Relaxed crystal structures

Cs2FeO4 (Pnma), relaxed in r2SCANh:
{"group": "Pnma", "cell": {"a": 8.411, "b": 6.264, "c": 11.098}, "sites": [["Cs", "4c", 0.6669, 0.25, 0.4083], ["Cs", "4c", 0.9843, 0.25, 0.6939], ["Fe", "4c", 0.2381, 0.25, 0.4192], ["O", "4c", 0.0452, 0.25, 0.4105], ["O", "4c", 0.295, 0.25, 0.5601], ["O", "8d", 0.3091, 0.0372, 0.3536]]}

MnFe3O4 (P-1), relaxed in r2SCAN+U:
{"group": "P-1", "cell": {"a": 3.103, "b": 5.336, "c": 5.354, "alpha": 109.56, "beta": 89.89, "gamma": 89.99}, "sites": [["Mn", "1a", 0, 0, 0], ["Fe", "1e", 0.5, 0.5, 0], ["Fe", "1f", 0.5, 0, 0.5], ["Fe", "1g", 0, 0.5, 0.5], ["O", "2i", 0.0319, 0.2379, 0.7388], ["O", "2i", 0.473, 0.7323, 0.7549]]}

Mn2FeO3 (I-4m2), relaxed in r2SCAN+U:
{"group": "I-4m2", "cell": {"a": 3.243, "c": 14.76}, "sites": [["Fe", "2a", 0, 0, 0], ["Mn", "4e", 0, 0, 0.3341], ["O", "4f", 0, 0.5, 0.0823], ["O", "2d", 0, 0.5, 0.75]]}

Mn2FeO3 (I-4m2), relaxed in r2SCAN+U:
{"group": "I-4m2", "cell": {"a": 3.467, "c": 12.8}, "sites": [["Fe", "2a", 0, 0, 0], ["Mn", "4e", 0, 0, 0.3356], ["O", "4f", 0, 0.5, 0.0779], ["O", "2d", 0, 0.5, 0.75]]}

Mn2FeO3 (P2), relaxed in r2SCAN+U:
{"group": "P2", "cell": {"a": 5.402, "b": 3.122, "c": 7.641, "beta": 91.55}, "sites": [["Mn", "1a", 0, 0, 0], ["Mn", "1c", 0.5, 0.4813, 0], ["Mn", "2e", 0.1676, 0.4866, 0.6632], ["Fe", "2e", 0.3335, 0.9755, 0.3327], ["O", "1b", 0, 0.9821, 0.5], ["O", "1d", 0.5, 0.418, 0.5], ["O", "2e", 0.1723, 0.5129, 0.1723], ["O", "2e", 0.3284, 0.9861, 0.8354]]}

Mn2FeO3 (C2/m), relaxed in r2SCAN+U:
{"group": "C2/m", "cell": {"a": 5.351, "b": 3.153, "c": 7.641, "beta": 92.07}, "sites": [["Fe", "2a", 0, 0, 0], ["Mn", "4i", 0.6617, 0, 0.3306], ["O", "4i", 0.314, 0, 0.1632], ["O", "2c", 0, 0, 0.5]]}

Mn2FeO3 (Cmcm), relaxed in r2SCAN+U:
{"group": "Cmcm", "cell": {"a": 10.564, "b": 6.311, "c": 4.472}, "sites": [["Mn", "8g", 0.1671, 0.1657, 0.25], ["Fe", "4c", 0, 0.6523, 0.25], ["O", "4c", 0, 0.341, 0.25], ["O", "8g", 0.162, 0.8342, 0.25]]}
